Relaxed point defects in Sr5La6Nb4O24 (I41/a)

Each is one defect in a periodic cell, named by the atoms that it adds and removes. Nearby atoms may have rearranged, and its site needn't be the most stable one. Unless it was free, the lattice is the bulk crystal's, which may come from another functional.

Sr in place of one O atom (La12Nb8O47Sr11, charge -1, atomic moments summing to 0.8 μB), loosely relaxed in r2SCAN:
78
Lattice="-11.6395 0 0 0 -11.6395 0 -5.8197 -5.8197 8.2363" pbc="T T T"
Nb -5.86 -5.818 0.06
O -1.37 -4.417 0.056
O -10.246 -1.355 0.163
O -1.473 -1.539 0.293
O -10.199 -4.38 0.389
La -8.295 -2.603 0.398
La -3.363 -3.287 0.512
O -6.783 -9.863 0.62
O -4.677 -7.383 0.636
Sr -3.293 -11.62 0.75
O -7.161 -6.686 1.227
O -7.017 -12.487 1.426
O -4.881 -4.833 1.524
La -11.618 -2.854 1.842
O -11.746 -11.192 1.913
Sr -9.103 -11.123 1.896
Sr -2.712 -6.353 1.887
O -11.737 -6.212 1.906
O -2.607 -8.985 2.117
O -9.203 -8.616 2.106
Sr -9.265 -6.028 2.225
Sr -11.731 -8.708 2.432
La -5.865 -8.621 2.487
O -7.737 -3.783 2.468
O -3.646 -1.828 2.493
O -2.025 -4.154 2.79
O -9.686 -13.284 2.905
Sr -13.784 -11.536 3.259
La -5.608 -12.132 3.46
O -4.286 -10.303 3.65
La -6.068 -5.322 3.566
O -7.316 -10.272 3.68
O -4.383 -7.109 3.688
O -10.232 -4.15 3.663
O -12.686 -13.585 3.761
O -7.42 -7.192 3.915
Nb -8.724 -8.777 4.027
Nb -8.634 -2.942 3.975
Nb -3.03 -8.653 4.117
O -13.302 -7.169 4.078
Nb -14.511 -2.959 4.127
O -10.128 -10.283 4.191
O -10.291 -7.265 4.432
O -7.115 -13.39 4.597
La -11.928 -5.411 4.568
O -4.527 -3.912 4.626
O -13.042 -9.977 4.731
La -11.162 -12.243 4.862
O -15.089 -13.035 5.117
O -7.706 -4.231 5.136
O -13.617 -15.587 5.614
O -9.538 -13.61 5.617
Sr -8.112 -11.393 5.912
La -11.416 -8.795 6.019
O -8.46 -8.834 6.015
O -15.196 -8.654 5.997
Sr -8.521 -6.307 6.026
Sr -15.107 -6.033 6.011
O -5.674 -11.232 6.24
O -5.936 -6.18 6.24
La -5.913 -14.641 6.467
Sr -14.769 -11.064 6.456
Sr -5.958 -8.684 6.532
O -12.538 -12.659 6.778
O -10.582 -16.511 6.949
O -12.9 -7.039 6.889
O -10.297 -10.886 7.021
La -9.252 -14.583 7.63
La -14.083 -14.296 7.72
O -12.784 -10.074 7.739
O -7.443 -16.066 7.823
O -15.992 -15.997 7.798
O -7.286 -13.026 7.797
O -10.41 -7.417 7.793
O -15.992 -12.984 7.927
Nb -11.976 -17.365 8.139
Nb -5.896 -17.391 8.206
Nb -5.81 -11.667 8.196

Sr in place of one La atom (La11Nb8O48Sr11, charge -1), loosely relaxed in r2SCAN:
78
Lattice="-11.6395 0 0 0 -11.6395 0 -5.8197 -5.8197 8.2363" pbc="T T T"
Nb -5.808 -11.646 0.021
Nb -5.828 -5.812 0.019
O -1.381 -4.394 0.176
O -10.252 -1.42 0.172
O -10.186 -4.42 0.427
O -1.448 -1.398 0.422
O -6.998 -10.03 0.507
O -4.639 -7.426 0.506
La -3.415 -3.229 0.523
La -8.219 -2.596 0.527
O -7.1 -6.753 1.237
O -4.543 -10.713 1.252
O -6.757 -12.579 1.543
O -4.881 -4.884 1.544
La -11.643 -2.91 1.824
O -11.518 -11.252 1.942
Sr -8.913 -11.101 1.913
Sr -2.721 -6.36 1.914
O -11.756 -6.22 1.94
Sr -11.637 -8.734 2.058
Sr -2.374 -11.447 2.221
O -2.527 -8.849 2.167
O -9.112 -8.61 2.163
Sr -9.264 -6.015 2.226
La -5.813 -8.727 2.281
O -7.793 -3.873 2.588
O -3.841 -1.956 2.579
O -9.606 -13.295 2.855
O -13.668 -4.178 2.876
O -12.941 -13.368 3.623
La -5.508 -12.101 3.594
La -6.116 -5.36 3.589
O -10.335 -4.092 3.629
O -7.289 -10.177 3.725
O -4.347 -7.274 3.729
O -4.38 -10.048 3.987
O -7.266 -7.399 3.98
Nb -14.503 -8.744 4.132
Nb -8.773 -8.713 4.13
Nb -8.724 -2.922 4.098
Nb -2.914 -2.897 4.1
O -10.056 -10.21 4.247
O -13.222 -7.248 4.248
O -13.166 -10.204 4.478
O -10.116 -7.26 4.484
O -7.128 -13.378 4.599
O -4.509 -4.077 4.601
La -11.356 -12.124 4.696
La -11.932 -5.33 4.695
O -3.817 -13.233 5.302
O -7.817 -4.203 5.324
O -13.609 -15.476 5.629
O -9.666 -13.612 5.622
Sr -8.202 -11.432 5.969
Sr -11.642 -8.73 6.008
Sr -5.818 -8.727 5.967
Sr -15.075 -6.021 5.969
O -8.37 -8.84 6.084
O -14.9 -8.617 6.087
O -5.709 -11.25 6.271
O -5.935 -6.197 6.27
La -5.807 -14.549 6.397
Sr -14.75 -11.104 6.389
Sr -8.531 -6.353 6.381
O -12.599 -12.583 6.72
O -10.676 -4.871 6.723
O -10.331 -10.807 7.048
O -12.939 -6.64 7.038
La -9.228 -14.833 7.708
La -14.06 -14.264 7.709
O -16.01 -16.049 7.811
O -7.268 -13.047 7.805
O -12.845 -10.09 7.811
O -10.426 -7.365 7.813
O -16.07 -13.049 8.048
O -7.207 -16.041 8.051
Nb -5.832 -11.63 8.229
Nb -17.447 -5.826 8.227

Sr in place of one Nb atom (La12Nb7O48Sr11, charge -3), loosely relaxed in r2SCAN:
78
Lattice="-11.6395 0 0 0 -11.6395 0 -5.8197 -5.8197 8.2363" pbc="T T T"
Nb -0.002 -11.637 -0.001
Sr -5.823 -5.817 0.003
Nb -0.002 -5.821 0.001
Nb -5.82 0.001 0
O -1.298 -4.328 0.2
O -10.304 -1.463 0.155
O -10.144 -4.471 0.42
O -1.47 -1.35 0.418
O -7.039 -10.096 0.463
La -8.249 -2.615 0.536
La -3.414 -3.238 0.592
O -4.505 -7.663 0.695
O -7.316 -7.169 1.134
O -4.547 -10.765 1.24
O -6.758 -12.592 1.528
La -11.646 -2.925 1.816
Sr -8.931 -11.111 1.872
Sr -2.722 -6.374 1.919
O -4.652 -4.819 1.867
O -11.511 -11.265 1.964
O -11.729 -6.22 1.955
Sr -2.398 -11.437 2.232
O -2.498 -8.894 2.189
Sr -11.679 -8.746 2.199
O -9.25 -8.696 2.215
La -5.872 -8.71 2.203
Sr -9.217 -6.09 2.229
O -7.786 -3.906 2.611
O -3.878 -1.941 2.634
O -9.589 -13.295 2.85
O -13.6 -4.199 2.93
O -12.978 -13.38 3.516
La -5.526 -12.113 3.585
La -6.028 -5.316 3.589
O -10.333 -4.074 3.629
O -7.346 -10.207 3.71
O -4.35 -7.31 3.755
O -7.343 -7.315 3.872
O -4.285 -10.171 4.006
Nb -8.731 -8.732 4.118
Nb -2.915 -8.73 4.119
Nb -8.731 -2.911 4.116
Nb -2.913 -2.911 4.117
O -13.178 -7.29 4.23
O -10.127 -10.143 4.365
O -13.112 -10.148 4.481
O -10.122 -7.256 4.525
O -7.126 -13.388 4.61
La -11.435 -12.15 4.65
La -11.936 -5.345 4.647
O -4.487 -4.079 4.721
O -3.863 -13.257 5.301
O -7.866 -4.165 5.383
O -13.584 -15.52 5.597
O -9.673 -13.558 5.625
Sr -8.247 -11.372 6.005
La -11.587 -8.752 6.042
O -8.215 -8.765 6.022
O -14.966 -8.566 6.048
Sr -15.066 -6.022 6.005
Sr -5.784 -8.716 6.058
O -5.736 -11.242 6.281
Sr -14.743 -11.088 6.318
O -5.953 -6.196 6.272
La -5.809 -14.532 6.431
O -12.809 -12.639 6.373
Sr -8.533 -6.348 6.362
O -10.705 -4.866 6.706
O -12.914 -6.692 6.994
O -10.146 -10.299 7.101
O -12.961 -9.797 7.541
La -14.055 -14.224 7.637
La -9.215 -14.845 7.703
O -15.991 -16.111 7.818
O -7.321 -12.985 7.817
O -10.423 -7.361 7.773
O -16.158 -13.122 8.034
O -7.16 -15.994 8.079

Sr in place of one Nb atom (La12Nb7O48Sr11, charge -2, atomic moments summing to 0.9 μB), loosely relaxed in r2SCAN:
78
Lattice="-11.6395 0 0 0 -11.6395 0 -5.8197 -5.8197 8.2363" pbc="T T T"
Nb -0.002 -11.636 0
Nb -0.002 -5.822 0.001
Nb -5.821 0 0.001
O -1.299 -4.321 0.187
O -10.31 -1.47 0.152
O -10.146 -4.468 0.421
O -1.474 -1.359 0.409
O -7.018 -10.077 0.476
La -8.248 -2.617 0.537
La -3.403 -3.217 0.593
O -4.541 -7.68 0.711
O -4.539 -10.777 1.243
O -7.286 -7.059 1.228
O -6.763 -12.587 1.527
O -4.634 -4.799 1.814
La -11.645 -2.91 1.829
Sr -8.926 -11.112 1.879
Sr -2.713 -6.372 1.913
O -11.512 -11.274 1.959
O -11.744 -6.217 1.955
Sr -11.643 -8.749 2.133
Sr -2.385 -11.433 2.238
O -2.476 -8.887 2.192
O -9.14 -8.629 2.171
La -5.802 -8.774 2.257
Sr -9.268 -6.024 2.273
O -7.786 -3.904 2.609
O -3.853 -1.942 2.618
O -9.59 -13.289 2.857
O -13.593 -4.193 2.933
O -12.968 -13.374 3.549
La -5.511 -12.143 3.575
La -6.023 -5.331 3.565
O -10.336 -4.071 3.632
O -7.359 -10.22 3.73
O -4.326 -7.296 3.732
O -4.302 -10.158 3.975
O -7.307 -7.352 3.963
Nb -8.729 -8.73 4.118
Nb -2.915 -8.731 4.119
Nb -8.732 -2.91 4.117
Nb -2.912 -2.91 4.118
O -10.162 -10.101 4.271
O -13.158 -7.306 4.26
O -13.134 -10.161 4.503
O -10.108 -7.243 4.504
O -7.124 -13.391 4.606
La -11.438 -12.129 4.672
La -11.95 -5.317 4.659
O -4.496 -4.086 4.687
O -3.87 -13.265 5.299
O -7.87 -4.169 5.379
O -13.609 -15.52 5.614
O -9.675 -13.558 5.627
Sr -8.194 -11.437 5.96
La -11.659 -8.686 5.985
O -14.988 -8.573 6.045
Sr -15.081 -6.026 5.999
O -8.322 -8.831 6.065
Sr -5.82 -8.713 6.149
O -5.721 -11.246 6.281
Sr -14.751 -11.09 6.323
O -5.952 -6.186 6.277
La -5.812 -14.551 6.413
O -12.828 -12.661 6.422
Sr -8.538 -6.347 6.354
O -10.7 -4.873 6.709
O -10.174 -10.402 7.006
O -12.924 -6.681 6.992
O -12.924 -9.779 7.527
La -14.062 -14.244 7.64
La -9.22 -14.843 7.703
O -15.987 -16.102 7.826
O -7.318 -12.99 7.813
O -10.445 -7.382 7.761
O -16.157 -13.13 8.045
O -7.159 -15.991 8.081
Sr -11.64 -11.639 8.235

La in place of one O atom (La13Nb8O47Sr10, charge +1), loosely relaxed in r2SCAN:
78
Lattice="-11.6395 0 0 0 -11.6395 0 -5.8197 -5.8197 8.2363" pbc="T T T"
O -1.438 -10.298 0.077
Nb -11.652 -5.928 0.061
O -10.299 -1.583 0.071
Nb -11.6 -0.135 0.132
O -1.45 -4.475 0.178
O -4.611 -7.157 0.405
O -10.174 -4.484 0.375
O -6.346 -9.606 0.455
O -1.4 -1.501 0.457
La -3.455 -3.057 0.588
La -8.261 -2.693 0.681
O -7.115 -0.744 1.047
O -7.212 -6.478 1.053
O -4.91 -4.74 1.554
Sr -2.749 -6.356 1.822
La -5.18 -11.109 1.927
La -11.65 -3.131 1.879
O -11.444 -11.307 2.039
Sr -8.879 -11.127 2.04
O -3.525 -9.165 2.01
O -11.726 -6.089 2.003
O -8.868 -8.591 2.073
Sr -11.397 -8.722 2.172
Sr -2.207 -11.538 2.305
La -6.023 -8.095 2.256
Sr -9.211 -5.988 2.306
O -7.789 -3.818 2.683
O -9.746 -13.356 2.822
O -3.848 -13.44 2.782
O -2.096 -4.274 2.95
O -12.861 -13.496 3.594
O -7.062 -9.901 3.631
La -6.063 -5.053 3.641
O -10.328 -4.13 3.646
O -13.183 -7.671 3.698
O -4.323 -7.181 3.774
Nb -3.069 -8.836 3.985
O -7.477 -6.995 3.955
O -4.113 -10.613 4.061
Nb -8.59 -8.704 4.121
Nb -14.404 -14.583 4.208
Nb -8.844 -14.493 4.174
O -9.922 -10.187 4.207
O -13.127 -10.227 4.339
O -10.2 -7.407 4.313
O -7.446 -13.097 4.414
La -5.274 -12.616 4.546
La -11.331 -12.112 4.589
La -11.96 -5.515 4.554
O -4.675 -3.632 4.727
O -7.832 -4.019 5.452
O -9.786 -13.566 5.647
O -14.906 -13.257 5.628
O -13.664 -4.025 5.665
La -11.649 -8.815 5.785
O -15.014 -8.633 5.879
O -8.19 -8.791 6.007
Sr -8.254 -11.408 6.108
Sr -15.08 -6.091 6.079
Sr -8.487 -6.286 6.28
O -5.682 -11.243 6.36
Sr -14.605 -11.018 6.438
O -12.725 -6.781 6.422
O -5.934 -5.966 6.369
O -10.59 -4.892 6.425
Sr -5.802 -8.767 6.453
O -12.462 -12.479 6.675
La -5.982 -14.898 6.81
O -10.32 -10.553 6.994
O -10.404 -7.633 7.365
La -9.511 -14.899 7.675
La -13.995 -14.288 7.711
O -12.801 -9.886 7.659
O -7.311 -13.086 7.891
Nb -11.49 -6.008 7.912
O -15.922 -16.164 8.018
O -16.21 -13.24 8.143
Nb -11.599 -11.479 8.141

La in place of one O atom (La13Nb8O47Sr10, charge +3), loosely relaxed in r2SCAN:
78
Lattice="-11.6395 0 0 0 -11.6395 0 -5.8197 -5.8197 8.2363" pbc="T T T"
Nb -11.583 -5.797 0.012
Nb -5.834 -0.016 0.016
O -10.326 -1.381 0.119
O -9.914 -4.554 0.331
La -2.848 -3.024 0.267
La -8.487 -2.691 0.254
O -1.524 -1.104 0.338
O -7.092 -10.156 0.489
O -4.637 -7.461 0.648
O -4.339 -4.81 0.62
O -7.234 -7.16 0.953
O -4.626 -10.733 1.296
O -6.805 -1.099 1.483
La -5.642 -3.159 1.794
O -11.459 -11.16 1.879
Sr -8.92 -11.215 1.859
Sr -11.76 -8.64 1.897
O -11.75 -6.056 1.937
La -11.509 -2.883 1.901
Sr -2.802 -6.269 1.957
O -2.621 -8.853 2.149
Sr -9.151 -6.138 2.136
Sr -2.364 -11.406 2.241
La -5.967 -8.747 2.211
O -9.338 -8.787 2.304
O -3.878 -13.424 2.53
O -2.019 -3.985 2.51
O -7.689 -3.944 2.62
O -9.652 -13.304 2.929
O -12.951 -13.334 3.524
O -10.25 -4.155 3.565
La -5.556 -11.935 3.682
O -7.452 -10.294 3.761
O -4.388 -7.297 3.814
O -7.421 -7.508 3.898
O -4.516 -4.087 3.924
La -6.255 -5.587 4.033
Nb -2.867 -2.891 3.95
O -4.418 -10.014 4.119
Nb -2.927 -8.72 4.051
Nb -8.722 -2.953 4.112
Nb -8.887 -8.851 4.17
O -13.214 -7.265 4.206
O -7.095 -13.442 4.488
O -13.191 -10.166 4.451
O -10.195 -7.342 4.623
O -10.197 -10.212 4.749
La -11.841 -5.375 4.665
La -11.399 -12.224 4.767
O -3.809 -13.412 5.297
O -7.871 -4.225 5.386
O -13.649 -3.96 5.382
O -9.626 -13.67 5.658
La -11.837 -8.642 5.932
Sr -15.046 -6.037 5.915
Sr -8.227 -11.523 5.978
Sr -5.77 -8.782 6.042
O -14.731 -8.624 6.138
O -5.72 -11.502 6.199
O -8.298 -8.877 6.158
O -5.984 -6.227 6.225
Sr -14.751 -11.185 6.282
La -5.851 -14.351 6.383
Sr -8.619 -6.356 6.367
O -12.769 -12.568 6.619
O -10.643 -4.933 6.769
O -12.893 -6.601 6.9
La -14.087 -14.36 7.524
O -15.997 -16.036 7.59
La -9.217 -14.826 7.746
O -12.538 -10.011 7.807
O -7.331 -12.884 7.927
O -10.588 -7.554 7.912
O -7.061 -15.777 8.052
O -16.108 -13.118 8.104
Nb -5.804 -17.309 8.209
Nb -11.652 -11.808 8.235
O -6.636 -9.859 8.178

La in place of one O atom (La13Nb8O47Sr10, charge +5), loosely relaxed in r2SCAN:
78
Lattice="-11.6395 0 0 0 -11.6395 0 -5.8197 -5.8197 8.2363" pbc="T T T"
Nb -5.832 -11.645 0.02
Nb -5.898 -6.043 0.003
O -10.432 -1.498 0.068
O -9.925 -4.552 0.348
La -2.862 -3.025 0.266
La -8.513 -2.666 0.263
O -1.552 -1.096 0.299
O -7.042 -10.067 0.507
O -4.72 -7.545 0.482
O -4.36 -4.895 0.46
O -4.602 -10.708 1.259
O -6.781 -12.702 1.521
O -6.936 -6.538 1.471
Sr -8.871 -11.188 1.799
La -5.657 -3.11 1.786
O -11.437 -11.199 1.914
Sr -11.74 -8.661 1.878
Sr -2.766 -6.316 1.876
O -11.762 -6.049 1.921
La -11.528 -3.028 1.87
O -2.64 -8.853 2.131
Sr -2.398 -11.409 2.196
Sr -9.247 -6.097 2.235
O -9.286 -8.763 2.315
La -5.855 -8.77 2.284
O -2.095 -4.027 2.503
O -3.913 -13.401 2.551
O -7.688 -3.865 2.626
O -9.674 -13.306 2.866
O -12.987 -13.373 3.487
O -10.256 -4.149 3.595
La -5.562 -11.929 3.734
O -4.385 -7.25 3.726
O -7.497 -10.334 3.774
O -4.615 -4.012 3.92
Nb -2.901 -2.901 3.932
Nb -2.915 -8.729 4.04
La -6.293 -5.597 3.986
Nb -8.737 -14.539 4.124
O -4.497 -9.929 4.067
O -7.399 -7.569 4.053
Nb -8.868 -8.874 4.188
O -13.227 -7.274 4.218
La -11.343 -12.157 4.435
O -13.21 -10.196 4.41
O -7.103 -13.428 4.531
O -10.218 -7.36 4.612
La -11.862 -5.377 4.679
O -10.224 -10.195 4.886
O -15.372 -13.444 5.365
O -7.933 -4.189 5.409
O -13.7 -3.993 5.382
O -9.664 -13.558 5.617
La -11.849 -8.63 5.946
Sr -15.075 -6.067 5.868
Sr -8.202 -11.507 6.034
Sr -5.774 -8.753 6.099
O -14.735 -8.655 6.113
O -5.656 -11.5 6.188
O -8.32 -8.897 6.203
O -5.971 -6.122 6.213
Sr -14.698 -11.195 6.296
Sr -8.623 -6.38 6.33
La -5.848 -14.423 6.361
O -12.529 -12.593 6.67
O -10.656 -4.964 6.75
O -12.955 -6.579 6.964
La -14.117 -14.478 7.45
O -15.911 -16.092 7.661
La -9.191 -14.893 7.669
O -12.596 -10.055 7.84
O -7.27 -12.945 7.898
O -10.629 -7.566 7.925
O -7.011 -15.783 8.072
O -16.011 -13.119 8.114
Nb -17.444 -17.356 8.217
Nb -17.363 -11.664 8.214
O -6.694 -9.947 8.166

La in place of one O atom (La13Nb8O47Sr10, charge +4, atomic moments summing to 0.7 μB), loosely relaxed in r2SCAN:
78
Lattice="-11.6395 0 0 0 -11.6395 0 -5.8197 -5.8197 8.2363" pbc="T T T"
Nb -5.894 -6.035 0.006
Nb -5.832 -0.01 0.016
O -10.355 -1.42 0.092
O -9.92 -4.561 0.332
La -2.856 -3.031 0.266
La -8.496 -2.688 0.259
O -1.509 -1.127 0.342
O -7.073 -10.114 0.487
O -4.352 -4.846 0.544
O -4.666 -7.491 0.612
O -7.224 -7.054 1.021
O -4.634 -10.734 1.306
O -6.799 -1.098 1.485
Sr -8.886 -11.203 1.813
La -5.65 -3.159 1.782
O -11.447 -11.187 1.921
Sr -11.77 -8.65 1.897
Sr -2.784 -6.284 1.916
O -11.747 -6.06 1.928
La -11.519 -2.959 1.871
O -2.65 -8.847 2.136
Sr -2.395 -11.406 2.209
La -5.913 -8.775 2.246
Sr -9.196 -6.129 2.197
O -9.358 -8.81 2.341
O -3.901 -13.429 2.538
O -2.042 -4.011 2.52
O -7.684 -3.943 2.64
O -9.663 -13.302 2.902
O -12.974 -13.348 3.489
O -10.253 -4.144 3.581
La -5.552 -11.941 3.698
O -7.477 -10.315 3.772
O -4.399 -7.269 3.781
O -7.422 -7.525 3.918
Nb -2.878 -2.898 3.948
Nb -2.933 -8.711 4.041
O -4.563 -4.049 3.951
O -4.457 -9.975 4.107
La -6.273 -5.583 4.051
Nb -8.73 -2.926 4.127
Nb -8.877 -8.857 4.193
O -13.228 -7.256 4.199
O -13.195 -10.165 4.406
O -7.089 -13.449 4.493
La -11.363 -12.159 4.527
O -10.196 -7.342 4.629
La -11.852 -5.368 4.675
O -10.202 -10.191 4.898
O -15.392 -13.415 5.336
O -7.918 -4.194 5.425
O -13.663 -3.961 5.392
O -9.639 -13.58 5.635
La -11.861 -8.627 5.934
Sr -15.055 -6.034 5.907
Sr -8.19 -11.509 6.004
Sr -5.754 -8.766 6.085
O -14.727 -8.63 6.122
O -5.682 -11.523 6.192
O -8.267 -8.859 6.177
O -5.988 -6.179 6.234
Sr -14.708 -11.177 6.274
La -5.831 -14.385 6.375
Sr -8.628 -6.359 6.377
O -12.607 -12.525 6.587
O -10.648 -4.928 6.771
O -12.911 -6.583 6.916
La -14.071 -14.365 7.505
O -15.96 -16.054 7.641
La -9.205 -14.833 7.706
O -12.568 -10.007 7.801
O -7.302 -12.922 7.911
O -10.591 -7.545 7.909
O -7.052 -15.797 8.079
O -16.075 -13.143 8.112
Nb -17.437 -17.324 8.232
Nb -17.376 -11.648 8.234
O -6.67 -9.918 8.168

La in place of one Sr atom (La13Nb8O48Sr9, charge +1), loosely relaxed in r2SCAN:
78
Lattice="-11.6395 0 0 0 -11.6395 0 -5.8197 -5.8197 8.2363" pbc="T T T"
Nb -5.798 -11.631 0.018
Nb -0.02 -0.025 0.022
O -1.381 -4.385 0.141
O -10.06 -1.198 0.124
O -10.195 -4.387 0.415
O -1.418 -1.392 0.412
O -6.974 -10.033 0.488
O -4.649 -7.428 0.496
La -3.41 -3.224 0.514
La -8.219 -2.628 0.567
O -4.529 -10.789 1.268
O -7.078 -6.676 1.27
O -6.761 -12.577 1.528
O -4.855 -4.875 1.511
O -11.516 -11.246 1.943
Sr -8.923 -11.124 1.857
Sr -2.713 -6.343 1.906
La -11.657 -2.994 1.875
Sr -11.631 -8.718 1.96
O -11.762 -6.172 1.957
O -2.548 -8.861 2.163
O -9.094 -8.622 2.151
Sr -9.266 -6.022 2.233
Sr -2.361 -11.477 2.272
La -5.852 -8.706 2.262
O -7.797 -3.855 2.597
O -3.85 -1.979 2.612
O -9.651 -13.28 2.904
O -13.612 -4.176 2.882
La -6.135 -5.337 3.544
La -5.528 -12.108 3.562
O -10.32 -4.095 3.631
O -12.942 -13.383 3.652
O -7.369 -10.198 3.746
O -4.326 -7.225 3.736
O -4.458 -10.006 3.974
O -7.32 -7.372 3.987
Nb -8.719 -14.55 4.123
Nb -8.772 -8.751 4.107
Nb -2.913 -8.754 4.099
Nb -2.914 -2.924 4.109
O -10.248 -10.069 4.275
O -13.215 -7.298 4.302
O -13.223 -10.199 4.537
O -10.162 -7.265 4.524
O -7.133 -13.365 4.581
O -4.495 -4.123 4.601
La -11.326 -12.158 4.684
La -11.904 -5.348 4.674
O -7.808 -4.194 5.338
O -15.372 -13.29 5.377
O -13.647 -15.592 5.642
O -9.654 -13.618 5.659
Sr -8.205 -11.46 6.005
La -11.631 -8.753 5.96
Sr -5.874 -8.798 5.977
La -15.107 -6.053 6.024
O -8.418 -8.857 6.076
O -14.97 -8.563 6.075
O -5.7 -11.314 6.264
Sr -8.528 -6.364 6.321
O -5.888 -6.248 6.28
La -5.8 -14.538 6.385
Sr -14.756 -11.098 6.409
O -12.585 -12.589 6.729
O -10.659 -4.886 6.738
O -10.36 -10.755 6.999
O -12.94 -6.676 7.006
O -15.973 -16.012 7.728
La -9.205 -14.848 7.717
La -14.08 -14.273 7.663
O -12.81 -10.041 7.735
O -10.483 -7.428 7.739
O -7.274 -13.045 7.845
O -7.111 -15.975 8.048
O -16.071 -13.046 8.107
Nb -11.633 -11.645 8.234
Nb -5.832 -11.635 8.231

La in place of one Nb atom (La13Nb7O48Sr10, charge -2), loosely relaxed in r2SCAN:
78
Lattice="-11.6395 0 0 0 -11.6395 0 -5.8197 -5.8197 8.2363" pbc="T T T"
Nb -0.002 -11.636 -0.001
La -5.827 -5.814 0.01
Nb -0.001 -5.819 0.002
O -10.311 -1.47 0.146
O -1.296 -4.323 0.193
O -10.143 -4.468 0.418
O -1.472 -1.351 0.408
O -7.03 -10.09 0.479
La -8.255 -2.602 0.535
La -3.382 -3.204 0.577
O -4.523 -7.644 0.694
O -7.294 -7.127 1.149
O -4.544 -10.769 1.241
O -6.758 -12.597 1.524
O -4.667 -4.82 1.822
La -11.647 -2.929 1.823
Sr -8.924 -11.113 1.876
Sr -2.704 -6.367 1.934
O -11.511 -11.278 1.965
O -11.735 -6.215 1.955
Sr -11.67 -8.747 2.13
Sr -2.397 -11.436 2.236
O -2.501 -8.885 2.186
O -9.226 -8.686 2.206
La -5.85 -8.749 2.239
Sr -9.238 -6.077 2.25
O -7.782 -3.907 2.606
O -3.866 -1.951 2.622
O -9.595 -13.294 2.851
O -13.597 -4.201 2.936
O -12.976 -13.376 3.534
La -5.521 -12.139 3.578
La -6.045 -5.326 3.635
O -10.33 -4.075 3.628
O -7.348 -10.21 3.712
O -4.344 -7.302 3.75
O -7.326 -7.33 3.887
O -4.298 -10.163 3.989
Nb -8.731 -8.731 4.119
Nb -2.915 -8.73 4.118
Nb -8.731 -2.912 4.116
Nb -2.912 -2.912 4.117
O -13.167 -7.299 4.246
O -10.141 -10.13 4.351
O -13.119 -10.154 4.486
O -10.119 -7.25 4.523
O -7.131 -13.387 4.61
La -11.418 -12.138 4.613
La -11.942 -5.323 4.658
O -4.487 -4.082 4.707
O -3.862 -13.256 5.297
O -7.86 -4.17 5.378
O -13.593 -15.508 5.612
O -9.677 -13.559 5.627
Sr -8.227 -11.385 5.987
O -8.242 -8.776 6.034
La -11.61 -8.711 5.997
O -14.966 -8.574 6.049
Sr -15.066 -6.024 6.003
Sr -5.797 -8.713 6.124
O -5.729 -11.247 6.282
Sr -14.762 -11.092 6.302
O -5.953 -6.182 6.27
La -5.813 -14.525 6.418
O -12.792 -12.634 6.423
Sr -8.542 -6.347 6.359
O -10.703 -4.863 6.712
O -12.918 -6.689 6.994
O -10.174 -10.343 7.088
O -12.944 -9.809 7.539
La -9.211 -14.853 7.706
La -14.079 -14.258 7.657
O -15.99 -16.107 7.827
O -7.32 -12.989 7.819
O -10.433 -7.372 7.759
O -16.16 -13.129 8.041
O -7.154 -15.987 8.086
Nb -11.64 -5.82 8.235

La in place of one Nb atom (La13Nb7O48Sr10, charge -1, atomic moments summing to 0.9 μB), loosely relaxed in r2SCAN:
78
Lattice="-11.6395 0 0 0 -11.6395 0 -5.8197 -5.8197 8.2363" pbc="T T T"
Nb -0.002 -11.636 0
La -5.823 -5.817 0.001
Nb -0.002 -5.822 0.001
Nb -5.821 0 0.001
O -10.328 -1.489 0.14
O -1.292 -4.309 0.177
O -10.143 -4.469 0.415
O -1.484 -1.355 0.398
O -7.008 -10.065 0.483
La -8.256 -2.605 0.538
La -3.38 -3.186 0.587
O -4.559 -7.659 0.702
O -4.535 -10.779 1.241
O -7.253 -6.993 1.231
O -6.767 -12.586 1.523
O -4.661 -4.808 1.769
La -11.644 -2.916 1.837
Sr -8.916 -11.107 1.881
Sr -2.697 -6.366 1.93
O -11.509 -11.29 1.962
O -11.749 -6.206 1.956
Sr -11.637 -8.746 2.052
Sr -2.385 -11.428 2.244
O -2.485 -8.877 2.189
O -9.122 -8.616 2.165
La -5.787 -8.809 2.297
Sr -9.283 -6.016 2.286
O -7.783 -3.903 2.609
O -3.851 -1.947 2.612
O -9.591 -13.285 2.857
O -13.603 -4.19 2.927
O -12.97 -13.373 3.561
La -5.511 -12.153 3.567
La -6.051 -5.342 3.622
O -10.335 -4.068 3.631
O -7.36 -10.221 3.726
O -4.326 -7.294 3.729
O -4.303 -10.158 3.965
O -7.302 -7.357 3.967
Nb -8.729 -8.73 4.118
Nb -2.915 -8.73 4.119
Nb -8.732 -2.91 4.118
Nb -2.913 -2.911 4.118
O -10.166 -10.098 4.267
O -13.157 -7.306 4.27
O -13.134 -10.163 4.506
O -10.107 -7.242 4.509
O -7.124 -13.393 4.608
La -11.414 -12.121 4.617
La -11.95 -5.303 4.666
O -4.495 -4.087 4.676
O -3.862 -13.269 5.306
O -7.867 -4.173 5.378
O -13.613 -15.514 5.622
O -9.677 -13.558 5.629
Sr -8.179 -11.444 5.949
La -11.675 -8.654 5.949
O -14.978 -8.582 6.049
Sr -15.081 -6.031 5.993
O -8.341 -8.844 6.072
Sr -5.825 -8.714 6.212
O -5.715 -11.255 6.281
Sr -14.767 -11.095 6.307
O -5.955 -6.17 6.274
La -5.814 -14.543 6.41
Sr -8.547 -6.352 6.354
O -12.802 -12.652 6.47
O -10.695 -4.873 6.713
O -10.21 -10.471 7.002
O -12.927 -6.677 6.993
O -12.908 -9.799 7.538
La -14.089 -14.276 7.644
La -9.209 -14.853 7.703
O -15.976 -16.107 7.837
O -7.322 -12.987 7.82
O -10.455 -7.392 7.753
O -7.14 -15.972 8.095
O -16.165 -13.143 8.058
